Relaxed structures from a DFT study of interstitial B in YAl3N4 (Cm)

They can include metastable forms and reference structures, such as a clean host or a free molecule. Learned potentials proposed many of the starting structures, and made any amorphous part.

A periodic cell (Al27BN36Y9, charge +3), relaxed in r2SCAN:
73
Lattice="0 -9.8123 0 9.1326 0 5.0285 -8.6343 -4.9061 5.0669" pbc="T T T"
Y -0.042 -6.674 0.038
Y -0.041 -3.117 0.041
Y -1.625 -9.808 1.01
N 0.393 -8.507 1.195
N 0.18 -4.897 1.243
N 0.398 -1.286 1.197
Al 2.227 -8.152 2.034
Al 1.87 -4.897 2.033
Al 2.244 -1.641 2.043
Al -1.246 -4.897 2.404
Al -0.279 -8.145 2.907
Al -0.274 -1.649 2.907
N 4.536 -8.127 3.216
N 4.527 -1.664 3.211
N -0.976 -6.524 3.418
N 4.747 -4.896 3.358
N -0.971 -3.271 3.418
N -0.925 -9.805 3.467
N 6.851 -9.802 3.825
N -4.682 -9.8 3.862
N 1.309 -8.132 3.92
N -4.626 -6.547 3.921
N -4.624 -3.242 3.923
N 1.311 -1.662 3.923
N 1.427 -4.897 3.969
Al 6.12 -8.013 4.29
Al 6.118 -1.778 4.286
Al -5.548 -11.425 4.446
Al -5.55 -8.178 4.445
Al -5.481 -4.895 4.399
Al 6.342 -4.895 4.404
Al 0.52 -6.397 4.636
Al 0.524 -3.396 4.639
Al 0.606 -9.803 4.745
Y -2.664 -9.803 4.852
Y -2.644 -6.546 4.915
Y -2.641 -3.248 4.914
Y 3.26 -8.083 5.082
Y 3.332 -4.896 5.063
Y 3.258 -1.715 5.087
B -7.558 -4.9 5.638
N 5.654 -8.225 6.199
N -2.449 -4.898 6.237
N 5.648 -1.569 6.196
N -2.55 -11.412 6.26
N 3.027 -9.803 6.281
N -2.549 -8.195 6.261
N -6.029 -4.896 6.254
N -5.782 -11.386 6.445
N -5.781 -8.221 6.443
N 3.217 -6.463 6.486
N 6.023 -4.897 6.487
N 3.218 -3.334 6.491
N 0.067 -9.802 6.571
N 0.121 -6.511 6.574
N 0.119 -3.281 6.576
Al 4.724 -9.8 7.03
Al -0.892 -11.437 7.111
Al -0.891 -8.167 7.111
Al 4.999 -6.546 7.086
Al -0.82 -4.897 7.15
Al 5 -3.248 7.089
Al -4.038 -11.361 7.358
Al -4.038 -8.248 7.356
Al 1.745 -9.803 7.588
Al 1.794 -13.112 7.673
Al 1.795 -6.496 7.67
Al -3.517 -4.894 7.68
N 1.929 -11.43 8.55
N 1.927 -8.176 8.55
N 1.787 -4.897 8.944
N -1.455 -11.441 8.957
N -1.455 -8.159 8.957

A periodic cell (Al27BN36Y9, charge +1), relaxed in r2SCAN:
73
Lattice="0 -9.8123 0 9.1326 0 5.0285 -8.6343 -4.9061 5.0669" pbc="T T T"
Y 0.075 -6.663 0.075
Y 0.071 -3.143 0.077
N 0.104 -4.903 1.293
N 0.133 -8.484 1.461
N 0.134 -1.321 1.466
Al 1.807 -4.904 2.072
B 0.039 -9.81 2.199
Al 1.928 -8.26 2.159
Al 1.926 -1.545 2.16
Al -1.496 -8.082 2.394
Al -1.36 -4.903 2.422
Al -1.499 -1.72 2.394
N -1.098 -9.809 3.259
N 4.697 -8.14 3.376
N -1.217 -6.547 3.401
N 4.725 -4.905 3.418
N -1.216 -3.257 3.399
N 4.699 -1.67 3.374
N 1.243 -4.904 3.927
N -4.589 -9.807 4.008
N 1.36 -8.118 4.025
N -4.66 -6.541 3.959
N -4.659 -3.267 3.961
N 1.361 -1.685 4.025
Al 6.308 -8.13 4.378
Al 6.36 -4.904 4.447
Al 6.31 -1.677 4.377
Al -5.524 -11.44 4.484
Al 0.548 -9.809 4.481
Al -5.526 -8.181 4.485
Al 0.405 -6.539 4.475
Al -5.539 -4.905 4.504
Al 0.408 -3.268 4.473
Y -2.733 -13.06 5.026
Y -2.562 -9.814 5
Y -2.735 -6.566 5.027
Y 3.184 -4.904 4.994
Y 3.289 -8.168 5.072
Y 3.292 -1.643 5.074
N -2.578 -4.906 6.303
N -2.568 -11.416 6.377
N 3.329 -9.81 6.428
N -2.568 -8.211 6.376
N 3.333 -6.511 6.377
N 3.332 -3.299 6.378
N -5.884 -11.464 6.512
N 0.092 -9.81 6.471
N -5.884 -8.156 6.514
N 5.971 -8.16 6.47
N 0.08 -6.534 6.499
N -5.719 -4.904 6.528
N 6.012 -4.902 6.502
N 0.082 -3.275 6.501
N 5.969 -1.645 6.469
Al -0.899 -4.904 7.037
Al -0.855 -11.441 7.142
Al -0.854 -8.182 7.14
Al 5.012 -6.498 7.128
Al 5.011 -3.308 7.129
Al 5.02 -9.808 7.157
Al -4.071 -11.418 7.469
Al 1.83 -9.81 7.509
Al -4.07 -8.205 7.469
Al 1.863 -6.543 7.482
Al -3.981 -4.904 7.501
Al 1.861 -3.267 7.484
N 1.972 -11.445 8.497
N 1.967 -8.177 8.498
N 2.004 -4.906 8.467
N -1.595 -4.901 8.875
N -1.364 -11.435 9.018
N -1.363 -8.186 9.013
Y 0.32 -4.906 9.808

A periodic cell (Al27BN36Y9, charge -1), relaxed in r2SCAN:
73
Lattice="0 -9.8123 0 9.1326 0 5.0285 -8.6343 -4.9061 5.0669" pbc="T T T"
Y -0.091 -3.152 0.072
Y -0.095 -0.066 0.073
N 0.178 -8.158 1.302
N 0.179 -4.873 1.301
N 0.521 -1.608 1.41
Al 1.885 -8.155 2.062
Al 1.885 -4.873 2.062
Al 2.147 -1.608 2.167
N -3.329 -11.423 2.333
Al -1.258 -8.158 2.463
Al -1.258 -4.869 2.463
Al -0.985 -1.604 2.493
N 4.686 -1.604 3.091
N -1 -9.78 3.442
N 4.75 -8.138 3.38
N -1.164 -6.513 3.431
N 4.748 -4.888 3.384
N -0.999 -3.246 3.436
N 1.369 -8.128 3.941
N 1.367 -4.9 3.941
N -4.676 -6.515 3.998
N 1.533 -1.606 4.045
Al 6.352 -1.602 4.023
N -4.732 -13.12 4.086
N -4.734 -9.718 4.083
Al 6.361 -8.162 4.358
Al 6.358 -4.86 4.367
Al -5.544 -11.419 4.523
Al 0.565 -9.801 4.498
Al 0.457 -6.515 4.452
Al 0.567 -3.225 4.493
Al -5.595 -8.125 4.56
Al -5.593 -4.903 4.557
Y -2.663 -9.842 4.878
Y -2.658 -3.18 4.879
Y 3.277 -8.141 5.022
Y -2.705 -6.514 5.024
Y 3.274 -4.892 5.024
Y 3.553 -1.607 5.065
B 6.459 -1.599 6.096
N -2.539 -11.418 6.323
N -2.495 -8.231 6.256
N -2.498 -4.798 6.252
N 3.336 -9.756 6.395
N 3.366 -6.516 6.404
N 3.337 -3.273 6.394
N -5.742 -14.633 6.525
N -5.808 -11.419 6.53
N 0.17 -9.81 6.482
N -5.74 -8.207 6.53
N 0.133 -6.513 6.451
N 0.17 -3.218 6.476
N 6.035 -8.181 6.567
N 6.036 -4.846 6.563
Al -0.797 -8.203 7.02
Al -0.797 -4.822 7.018
Al -0.834 -11.419 7.079
Al 5.062 -6.514 7.165
Al 4.924 -9.697 7.304
Al 4.924 -3.33 7.306
Al -4.018 -11.419 7.445
Al -3.992 -8.224 7.367
Al -3.994 -4.801 7.362
Al 1.867 -9.78 7.512
Al 1.862 -6.513 7.512
Al 1.867 -3.247 7.511
N 2.015 -11.42 8.479
N 1.926 -8.139 8.524
N 1.925 -4.887 8.524
N -1.398 -8.193 8.821
N -1.395 -4.826 8.816
N -1.407 -11.415 8.966
Y 0.514 -11.423 10.065

A periodic cell (Al27BN36Y9, charge -1, atomic moments summing to 1 μB), relaxed in r2SCAN:
73
Lattice="0 -9.8123 0 9.1326 0 5.0285 -8.6343 -4.9061 5.0669" pbc="T T T"
N 0.188 -8.161 1.31
N 0.186 -4.87 1.31
N 0.317 -1.608 1.412
Al 1.893 -8.154 2.069
Al 1.892 -4.874 2.069
Al 2.001 -1.607 2.131
N -3.123 -11.423 2.465
Al -1.247 -8.15 2.474
Al -1.248 -4.877 2.475
Al -1.085 -1.607 2.61
N 4.738 -1.605 3.133
N 4.744 -8.15 3.373
N -1.128 -6.513 3.434
N 4.742 -4.875 3.372
N -1.003 -9.747 3.48
N -1.003 -3.28 3.48
N 1.396 -8.131 3.948
N 1.397 -4.896 3.949
N -4.659 -6.514 3.999
N 1.486 -1.608 4.013
Al 6.393 -1.607 4.044
N -4.743 -13.115 4.057
N -4.743 -9.722 4.055
Al 6.362 -8.174 4.354
Al 6.36 -4.851 4.353
Al -5.552 -11.419 4.519
Al 0.563 -9.787 4.509
Al -5.583 -8.122 4.539
Al 0.486 -6.514 4.453
Al -5.582 -4.905 4.54
Al 0.563 -3.241 4.508
Y -2.688 -9.839 4.883
Y -2.687 -3.189 4.882
Y 3.301 -8.145 5.043
Y -2.679 -6.513 5.005
Y 3.3 -4.884 5.044
Y 3.518 -1.605 5.033
Y 9.041 -9.843 5.059
Y 9.045 -3.184 5.06
B 6.215 -1.6 6.065
N -2.512 -8.224 6.25
N -2.512 -4.804 6.249
N -2.533 -11.421 6.32
N 3.365 -9.784 6.412
N 0.138 -6.514 6.436
N 3.379 -6.514 6.405
N 3.365 -3.24 6.412
N -5.797 -11.419 6.527
N 0.184 -9.809 6.478
N -5.784 -8.169 6.523
N -5.782 -4.859 6.523
N 0.185 -3.218 6.477
N 6.058 -8.15 6.572
N 6.057 -4.872 6.574
Al -0.797 -8.206 6.997
Al -0.796 -4.82 6.997
Al -0.826 -11.42 7.074
Al 5.079 -6.512 7.169
Al 4.998 -9.709 7.26
Al 4.998 -3.316 7.262
Al -4.005 -8.196 7.366
Al -4.005 -4.829 7.367
Al -4.01 -11.42 7.45
Al 1.887 -9.785 7.516
Al 1.865 -6.513 7.499
Al 1.887 -3.241 7.518
N 1.995 -11.418 8.496
N 1.941 -8.132 8.513
N 1.941 -4.895 8.513
N -1.37 -8.204 8.79
N -1.371 -4.822 8.789
N -1.414 -11.416 8.957
Y 0.495 -11.424 10.078

A periodic cell (Al27BN36Y9, charge -3), relaxed in r2SCAN:
73
Lattice="0 -9.8123 0 9.1326 0 5.0285 -8.6343 -4.9061 5.0669" pbc="T T T"
N 0.08 -8.065 1.439
N 0.184 -4.878 1.397
N 0.117 -1.649 1.399
N 2.771 -3.231 2.337
N 2.531 -9.767 2.352
Al 1.65 -8.012 2.421
Al 1.716 -4.862 2.448
Al 1.64 -1.673 2.434
Al -1.398 -8.139 2.531
Al -1.34 -4.876 2.531
Al -1.391 -1.634 2.493
N 2.777 -6.462 2.642
Al 4.687 -3.241 2.624
Al 4.688 -6.518 2.651
N -1.353 -9.803 3.482
Al -5.394 -8.215 3.532
N 5.03 -8.178 3.529
N -1.397 -6.508 3.545
N 4.988 -4.861 3.538
N -4.556 -3.33 3.502
N -1.384 -3.235 3.521
N 5.015 -1.554 3.454
N -4.597 -6.586 3.614
N -4.604 -9.867 3.669
Al -5.476 -11.595 3.967
Al -5.504 -4.901 3.988
N 1.033 -11.428 4.203
N 0.992 -8.143 4.201
N 0.974 -4.857 4.203
Al 6.595 -8.188 4.525
Al 6.546 -4.892 4.496
Al 6.586 -1.572 4.473
Al 0.213 -9.79 4.589
Al 0.185 -6.508 4.641
Al 0.175 -3.233 4.648
Y 3.19 -8.163 4.739
Y 3.162 -4.936 4.787
Y 3.223 -1.578 4.753
Y -8.35 -11.425 5.056
Y -2.871 -9.815 5.077
Y -8.398 -8.15 5.059
Y -8.14 -14.65 5.205
Y -2.994 -13.128 5.156
Y -2.948 -6.448 5.158
B -5.429 -4.674 6.088
N 3.399 -3.23 6.077
N 3.382 -9.773 6.19
N 3.41 -6.576 6.171
N -2.594 -11.436 6.428
N -2.603 -8.156 6.394
N 6.109 -8.185 6.444
N -2.256 -4.874 6.435
N 6.158 -4.907 6.396
N 6.12 -1.631 6.376
N -0.01 -9.798 6.54
N 0.086 -13.013 6.568
N 0.078 -6.576 6.57
Al 5.144 -3.282 6.803
Al 5.148 -9.856 6.862
Al 5.169 -6.515 6.861
Al -0.867 -11.448 7.171
Al 1.809 -9.836 7.235
Al -0.876 -8.155 7.153
Al 1.854 -6.542 7.249
Al -0.638 -4.876 7.246
Al 1.888 -3.245 7.216
Al -3.724 -4.828 7.572
N 1.95 -4.898 8.126
N 1.996 -11.438 8.184
N 1.977 -8.199 8.231
N -1.209 -8.154 9.048
N -1.196 -11.428 9.063
N -1.069 -4.878 9.133

A periodic cell (Al27BN36Y9, charge -3, atomic moments summing to 0.9 μB), relaxed in r2SCAN:
73
Lattice="0 -9.8123 0 9.1326 0 5.0285 -8.6343 -4.9061 5.0669" pbc="T T T"
N 0.122 -8.108 1.42
N 0.164 -4.906 1.402
N 0.106 -1.692 1.417
N 2.555 -9.802 2.422
Al 1.718 -4.918 2.428
N 2.77 -3.284 2.39
Al 1.649 -1.712 2.432
Al -1.386 -8.142 2.511
Al 1.643 -8.088 2.458
Al -1.349 -4.887 2.537
Al -1.395 -1.644 2.51
N 2.78 -6.54 2.551
Al 4.698 -6.529 2.645
Al 4.685 -3.258 2.628
N -1.346 -9.802 3.476
N 5.032 -8.205 3.492
N -1.395 -6.527 3.534
N 4.99 -4.886 3.541
N -1.402 -3.254 3.541
N 5.023 -1.594 3.487
N -4.562 -9.739 3.604
Al -5.391 -8.117 3.55
N -4.579 -6.5 3.578
N -4.619 -3.223 3.582
Al -5.464 -11.396 3.907
Al -5.517 -4.867 4.025
N 1.015 -11.452 4.204
N 0.998 -8.156 4.222
N 0.977 -4.888 4.191
Al 6.593 -8.186 4.497
Al 6.548 -4.884 4.506
Al 6.587 -1.59 4.495
Al 0.212 -9.805 4.592
Al 0.176 -6.525 4.644
Al 0.175 -3.257 4.649
Y 3.209 -8.15 4.735
Y 3.211 -1.58 4.747
Y 3.161 -4.895 4.782
Y -8.345 -11.438 5.054
Y -2.872 -9.808 5.068
Y -8.371 -8.179 5.064
Y -2.992 -13.125 5.162
Y -2.967 -6.448 5.168
Y -8.183 -4.898 5.192
B -5.438 -4.94 6.117
N 3.401 -3.224 6.103
N 3.382 -9.768 6.162
N 3.407 -6.548 6.151
N -2.589 -11.437 6.421
N -2.606 -8.165 6.4
N 6.124 -8.148 6.402
N -2.259 -4.879 6.436
N 6.148 -4.866 6.411
N 6.117 -1.613 6.4
N -0.012 -9.79 6.538
N 0.089 -13.015 6.572
N 0.076 -6.568 6.572
Al 5.159 -9.797 6.824
Al 5.171 -6.477 6.838
Al 5.126 -3.245 6.856
Al -0.861 -11.44 7.168
Al 1.81 -9.793 7.215
Al -0.876 -8.149 7.157
Al 1.856 -6.508 7.237
Al -0.645 -4.877 7.244
Al 1.89 -3.22 7.23
Al -3.732 -4.897 7.575
N 1.949 -4.869 8.142
N 1.989 -11.393 8.172
N 1.985 -8.16 8.211
N -1.192 -11.423 9.063
N -1.191 -8.159 9.057
N -1.083 -4.89 9.129

A periodic cell (Al27BN36Y9, charge -2, atomic moments summing to 0.5 μB), relaxed in r2SCAN:
73
Lattice="0 -9.8123 0 9.1326 0 5.0285 -8.6343 -4.9061 5.0669" pbc="T T T"
N 0.12 -8.107 1.428
N 0.17 -4.89 1.394
N 0.125 -1.668 1.425
N 2.6 -9.796 2.443
Al 1.669 -8.082 2.428
N 2.771 -6.508 2.367
Al 1.723 -4.887 2.419
N 2.772 -3.263 2.358
Al 1.668 -1.692 2.434
Al -1.374 -8.135 2.521
Al -1.337 -4.887 2.539
Al -1.372 -1.64 2.516
Al 4.675 -6.523 2.631
Al 4.676 -3.254 2.63
N -1.329 -9.795 3.474
Al -5.398 -8.151 3.543
N 5.005 -8.185 3.504
N -1.388 -6.52 3.541
N 4.966 -4.887 3.544
N -1.383 -3.253 3.536
N 5.005 -1.587 3.495
Al -5.4 -11.432 3.563
N -4.592 -6.533 3.594
N -4.588 -3.235 3.588
N -4.563 -9.79 3.662
Al -5.522 -4.881 4.04
N 1.035 -11.444 4.212
N 1.029 -8.14 4.208
N 1.002 -4.886 4.187
Al 6.574 -8.184 4.495
Al 6.533 -4.887 4.499
Al 6.573 -1.587 4.49
Al 0.232 -9.792 4.581
Al 0.188 -6.519 4.643
Al 0.19 -3.254 4.643
Y 3.211 -8.188 4.773
Y 3.166 -4.888 4.815
Y 3.218 -1.581 4.772
Y -8.391 -11.436 5.07
Y -2.827 -9.795 5.079
Y -8.395 -8.156 5.069
Y -2.963 -13.138 5.17
Y -2.964 -6.451 5.171
Y -8.204 -4.886 5.184
B -5.453 -4.859 6.111
N 3.396 -9.791 6.241
N 3.404 -6.562 6.157
N 3.402 -3.213 6.15
N -2.609 -11.436 6.415
N -2.608 -8.156 6.413
N 6.123 -8.151 6.419
N 6.149 -4.886 6.413
N 6.122 -1.62 6.414
N -0.023 -9.792 6.536
N -2.282 -4.888 6.462
N 0.074 -13.017 6.571
N 0.075 -6.568 6.572
Al 5.206 -9.792 6.838
Al 5.166 -3.28 6.849
Al 5.167 -6.49 6.854
Al -0.884 -11.445 7.166
Al 1.77 -9.792 7.242
Al -0.884 -8.14 7.165
Al 1.849 -6.52 7.245
Al -0.665 -4.886 7.249
Al 1.851 -3.249 7.242
Al -3.773 -4.882 7.584
N 1.95 -4.883 8.145
N 1.977 -11.407 8.227
N 1.975 -8.175 8.229
N -1.209 -11.425 9.062
N -1.211 -8.159 9.061
N -1.102 -4.885 9.133

A periodic cell (Al27BN36Y9, atomic moments summing to 0.5 μB), relaxed in r2SCAN:
73
Lattice="0 -9.8123 0 9.1326 0 5.0285 -8.6343 -4.9061 5.0669" pbc="T T T"
N 0.179 -8.163 1.309
N 0.179 -4.866 1.311
N 0.361 -1.609 1.389
Al 1.883 -8.153 2.068
Al 1.883 -4.873 2.069
Al 2.03 -1.607 2.116
N -3.164 -11.421 2.331
Al -1.257 -8.152 2.467
Al -1.258 -4.875 2.468
Al -0.979 -1.608 2.632
N 4.705 -1.606 3.148
N 4.738 -8.146 3.381
N -1.154 -6.514 3.427
N 4.74 -4.881 3.381
N -1.026 -9.752 3.477
N -1.025 -3.275 3.477
N 1.377 -8.129 3.947
N 1.377 -4.899 3.948
N -4.652 -6.513 3.99
N 1.437 -1.607 3.997
Al 6.388 -1.606 3.981
N -4.714 -13.109 4.067
N -4.714 -9.727 4.066
Al 6.357 -8.158 4.357
Al 6.358 -4.867 4.357
Al -5.542 -11.418 4.528
Al 0.542 -9.772 4.512
Al -5.572 -8.122 4.541
Al 0.465 -6.514 4.45
Al -5.57 -4.904 4.542
Al 0.544 -3.256 4.512
Y -2.671 -9.828 4.927
Y -2.67 -3.198 4.926
Y 3.285 -8.146 5.033
Y -2.686 -6.514 5.017
Y 3.284 -4.88 5.033
Y 3.439 -1.609 5.004
Y 9.065 -9.84 5.053
Y 9.068 -3.192 5.052
B 6.351 -1.604 6.048
N -2.529 -11.42 6.343
N -2.508 -8.212 6.282
N -2.508 -4.816 6.281
N 3.373 -9.792 6.389
N 3.383 -6.513 6.4
N 3.373 -3.234 6.39
N -5.805 -11.419 6.526
N 0.182 -9.807 6.482
N -5.777 -8.176 6.52
N 6.049 -8.177 6.547
N 0.136 -6.514 6.452
N -5.776 -4.85 6.519
N 0.182 -3.22 6.483
N 6.047 -4.848 6.55
Al -0.791 -8.204 7.017
Al -0.79 -4.823 7.016
Al -0.821 -11.419 7.092
Al 5.079 -6.512 7.158
Al 4.956 -9.666 7.292
Al 4.955 -3.359 7.293
Al -4.015 -8.205 7.378
Al -4.014 -4.82 7.376
Al -4.02 -11.42 7.455
Al 1.891 -9.788 7.508
Al 1.876 -6.512 7.497
Al 1.891 -3.237 7.51
N 2.018 -11.418 8.486
N 1.958 -8.14 8.503
N 1.958 -4.885 8.504
N -1.385 -8.198 8.823
N -1.385 -4.825 8.821
N -1.404 -11.418 8.972
Y 0.515 -11.419 10.077

A periodic cell (Al27BN36Y9, charge +2, atomic moments summing to 0.6 μB), relaxed in r2SCAN:
73
Lattice="0 -9.8123 0 9.1326 0 5.0285 -8.6343 -4.9061 5.0669" pbc="T T T"
Y 0.085 -9.691 0.092
Y 0.085 -3.393 0.091
N 0.128 -1.636 1.298
N 0.153 -7.85 1.502
N 0.151 -5.234 1.499
Al 1.83 -1.635 2.085
Al 1.989 -8.135 2.159
B -0.064 -6.542 2.165
Al 1.989 -4.947 2.159
Al -1.486 -8.291 2.425
Al -1.486 -4.791 2.425
Al -1.343 -1.635 2.429
N -1.063 -6.54 3.284
N -1.189 -9.813 3.417
N 4.713 -8.208 3.389
N 4.712 -4.877 3.389
N -1.19 -3.268 3.417
N 4.752 -1.636 3.436
N 1.274 -1.635 3.94
N -4.632 -9.808 3.975
N 1.359 -8.182 4.008
N -4.561 -6.542 4.013
N 1.357 -4.898 4.008
N -4.633 -3.275 3.975
Al 6.323 -8.211 4.398
Al 6.321 -4.873 4.399
Al -5.505 -11.448 4.501
Al 0.43 -9.807 4.481
Al -5.5 -8.171 4.49
Al -5.499 -4.913 4.489
Al 0.429 -3.275 4.482
Al 6.38 -1.636 4.473
Al 0.56 -6.541 4.595
Y -2.709 -9.797 5.047
Y -2.561 -6.544 5.026
Y -2.71 -3.292 5.048
Y 3.217 -1.636 5.016
Y 3.3 -8.177 5.079
Y 3.298 -4.909 5.078
N -2.568 -11.451 6.332
N 3.354 -9.828 6.384
N -2.545 -8.148 6.394
N 3.341 -6.543 6.44
N -2.543 -4.941 6.394
N 3.354 -3.257 6.383
N 0.105 -9.815 6.508
N -5.862 -8.187 6.521
N 5.997 -8.188 6.489
N 0.108 -6.542 6.513
N -5.862 -4.895 6.521
N 5.997 -4.894 6.489
N 0.104 -3.27 6.507
N 6.031 -1.635 6.515
N -5.74 -11.447 6.553
Al -0.88 -11.448 7.049
Al 5.031 -9.851 7.14
Al 5.031 -3.232 7.14
Al -0.839 -8.182 7.168
Al 5.036 -6.541 7.157
Al -0.837 -4.903 7.168
Al -3.98 -11.448 7.514
Al 1.886 -9.802 7.487
Al -4.038 -8.147 7.492
Al 1.858 -6.543 7.541
Al -4.037 -4.938 7.492
Al 1.887 -3.282 7.487
N 2.054 -11.449 8.452
N 1.989 -8.178 8.52
N 1.987 -4.907 8.52
N -1.55 -11.446 8.905
N -1.345 -8.179 9.045
N -1.344 -4.904 9.044
Y 0.389 -11.449 9.778

A periodic cell (Al27BN36Y9, charge +1), relaxed in r2SCAN:
73
Lattice="0 -9.8123 0 9.1326 0 5.0285 -8.6343 -4.9061 5.0669" pbc="T T T"
N 0.108 -8.202 1.315
N 0.108 -1.602 1.316
N 0.139 -4.902 1.363
Al 1.832 -4.902 2.116
Al 1.683 -8.026 2.235
Al 1.683 -1.776 2.235
N 2.727 -9.811 2.28
Al -1.375 -4.902 2.442
Al -1.356 -8.179 2.468
Al -1.357 -1.623 2.47
N -1.247 -9.806 3.447
N -1.27 -6.529 3.438
N 4.723 -4.904 3.409
N -1.272 -3.274 3.438
N 4.837 -8.116 3.5
N 4.84 -1.692 3.502
N -4.644 -6.568 3.817
N -4.647 -3.235 3.813
N -4.662 -9.807 3.935
N 1.156 -11.493 4.031
N 1.16 -8.124 4.031
Al -5.526 -4.902 3.981
N 1.244 -4.902 3.979
Al -5.54 -11.45 4.394
Al -5.539 -8.166 4.396
Al 6.339 -4.903 4.44
Al 0.327 -9.808 4.511
Al 0.32 -6.508 4.508
Al 0.318 -3.296 4.509
Al 6.381 -8.078 4.554
Al 6.383 -1.729 4.556
Y 3.185 -8.208 4.934
Y 3.183 -1.597 4.929
Y -2.745 -9.812 5.05
Y -2.786 -6.53 5.036
Y 3.208 -4.903 5.008
Y -2.791 -3.283 5.036
Y -8.59 -11.425 5.058
Y -8.589 -8.191 5.058
B -5.744 -4.9 6.06
N 3.35 -9.811 6.328
N 3.354 -6.586 6.299
N 3.352 -3.218 6.297
N -2.581 -11.462 6.378
N -2.581 -8.163 6.379
N -2.477 -4.907 6.364
N 6.006 -4.901 6.442
N 0.073 -9.809 6.509
N 6.055 -8.184 6.492
N 0.079 -6.558 6.495
N 0.081 -3.25 6.495
N 6.056 -1.621 6.494
N -5.851 -11.47 6.562
N -5.851 -8.146 6.565
Al 5.076 -6.579 7.024
Al 5.074 -3.224 7.022
Al -0.877 -11.443 7.128
Al 5.051 -9.808 7.089
Al -0.878 -8.177 7.128
Al -0.767 -4.904 7.079
Al 1.86 -9.809 7.442
Al 1.839 -6.589 7.376
Al 1.838 -3.215 7.377
Al -4.028 -11.45 7.519
Al -4.028 -8.169 7.52
Al -3.37 -4.904 7.924
N 1.902 -4.902 8.259
N 1.981 -11.442 8.43
N 1.983 -8.175 8.429
N -1.372 -11.415 9.012
N -1.37 -8.203 9.012
N -1.516 -4.903 8.964
Y 0.503 -4.903 10.007

A periodic cell (Al27BN36Y9, atomic moments summing to 0.5 μB), relaxed in r2SCAN:
73
Lattice="0 -9.8123 0 9.1326 0 5.0285 -8.6343 -4.9061 5.0669" pbc="T T T"
Y 0.106 -3.133 0.072
Y 0.108 -0.138 0.067
N 0.164 -8.25 1.306
N 0.165 -4.833 1.307
Al 2.491 -1.636 1.514
N 0.149 -1.635 1.776
Al 1.892 -8.193 2.036
Al 1.895 -4.891 2.036
Al -1.371 -8.197 2.413
Al -1.373 -4.892 2.411
Al -1.521 -11.448 2.618
B 1.041 -1.637 2.899
N -1.185 -6.543 3.345
N 4.762 -8.179 3.42
N 4.761 -4.91 3.419
N 4.738 -1.636 3.401
N -1.392 -9.732 3.521
N -1.389 -3.356 3.514
N -4.718 -9.838 3.797
N -4.708 -3.243 3.8
N 1.265 -8.223 3.93
N -4.567 -6.542 3.888
N 1.269 -4.869 3.93
N 0.739 -11.452 4.292
Al -5.574 -11.45 4.349
Al -5.525 -8.18 4.315
Al -5.519 -4.902 4.314
Al 0.41 -6.545 4.408
Al 6.371 -8.188 4.459
Al 6.37 -4.899 4.458
Al 6.329 -1.636 4.479
Al 0.179 -9.697 4.628
Al 0.182 -3.397 4.622
Y 2.953 -1.641 4.758
Y 3.222 -8.179 5
Y -2.631 -6.547 5.019
Y 3.224 -4.91 5
Y -2.917 -13.129 5.096
Y -8.623 -11.447 5.059
Y -2.928 -9.766 5.096
N 3.299 -9.898 6.226
N 3.297 -3.192 6.228
N -5.55 -8.345 6.335
N -5.554 -4.738 6.331
N -2.571 -11.448 6.359
N -2.468 -8.151 6.401
N 6.009 -8.193 6.435
N 3.367 -6.547 6.354
N -2.47 -4.938 6.399
N 6.007 -4.894 6.432
N -5.811 -11.448 6.506
N 0.129 -6.545 6.462
N 6.032 -1.636 6.482
N 0.071 -9.781 6.576
N 0.069 -3.309 6.571
Al 5.005 -9.854 7.013
Al 5.006 -3.231 7.012
Al -0.872 -11.45 7.123
Al 5.088 -6.545 7.056
Al -0.804 -8.162 7.185
Al -0.806 -4.928 7.182
Al 1.857 -9.832 7.43
Al 1.863 -6.545 7.433
Al 1.854 -3.255 7.429
Al -4.015 -11.451 7.514
Al -3.916 -8.199 7.514
Al -3.92 -4.887 7.509
N 1.937 -11.451 8.431
N 1.96 -8.198 8.399
N 1.966 -4.889 8.395
N -1.408 -11.45 8.999
N -1.358 -8.151 9.059
N -1.355 -4.936 9.057

A periodic cell (Al27BN36Y9, charge -2, atomic moments summing to 0.6 μB), relaxed in r2SCAN:
73
Lattice="0 -9.8123 0 9.1326 0 5.0285 -8.6343 -4.9061 5.0669" pbc="T T T"
Y -0.032 -6.537 0.037
Y -0.187 -9.928 0.136
Y -0.194 -3.151 0.13
N 0.139 -8.193 1.361
N 0.135 -4.883 1.362
N 0.665 -1.636 1.4
Al 1.853 -8.188 2.105
Al 1.852 -4.891 2.102
Al 2.244 -1.632 2.22
Al -1.303 -8.188 2.513
Al -1.311 -4.886 2.512
Al -0.753 -1.641 2.579
N 4.619 -1.634 3.184
N 4.711 -8.142 3.432
N 4.712 -4.936 3.427
N -1.039 -9.817 3.501
N -1.209 -6.539 3.485
N -1.038 -3.269 3.514
N -4.754 -9.765 4.049
N 1.317 -8.149 3.992
N -4.733 -6.539 4.038
N 1.322 -4.932 3.99
N -4.764 -13.124 4.059
N 1.422 -11.449 4.07
Al 6.311 -1.626 4.305
Al 6.307 -8.177 4.436
Al 6.308 -4.898 4.423
Al -5.585 -11.442 4.526
Al 0.405 -6.538 4.511
Al 0.519 -9.815 4.577
Al -5.638 -8.169 4.593
Al -5.639 -4.911 4.596
Al 0.519 -3.27 4.583
Y -2.713 -9.856 4.92
Y -2.719 -3.223 4.922
Y 3.228 -8.147 5.06
Y -2.767 -6.539 5.062
Y 3.235 -4.925 5.062
Y 3.472 -1.632 5.166
N 7.273 -1.657 6.097
N -2.541 -8.25 6.281
N -2.537 -4.83 6.291
N -2.594 -11.446 6.352
N 3.204 -9.732 6.442
N 3.208 -3.343 6.445
B 5.855 -1.628 6.369
N -5.853 -11.446 6.549
N 0.093 -9.828 6.544
N 0.086 -6.538 6.513
N 3.301 -6.537 6.459
N 0.095 -3.25 6.549
N -5.712 -14.619 6.577
N -5.713 -8.271 6.571
N 5.995 -8.144 6.59
N 5.992 -4.929 6.595
Al -0.897 -11.446 7.138
Al -0.869 -8.213 7.088
Al -0.865 -4.863 7.098
Al 4.889 -9.707 7.221
Al 5.007 -6.536 7.203
Al 4.891 -3.36 7.238
Al -3.986 -8.249 7.449
Al -4.068 -11.446 7.481
Al -3.985 -4.828 7.453
Al 1.783 -13.099 7.58
Al 1.782 -9.789 7.58
Al 1.814 -6.537 7.583
N 1.944 -11.442 8.533
N 1.862 -8.164 8.594
N 1.863 -4.912 8.596
N -1.503 -8.224 8.862
N -1.494 -4.848 8.874
N -1.444 -11.441 9.014
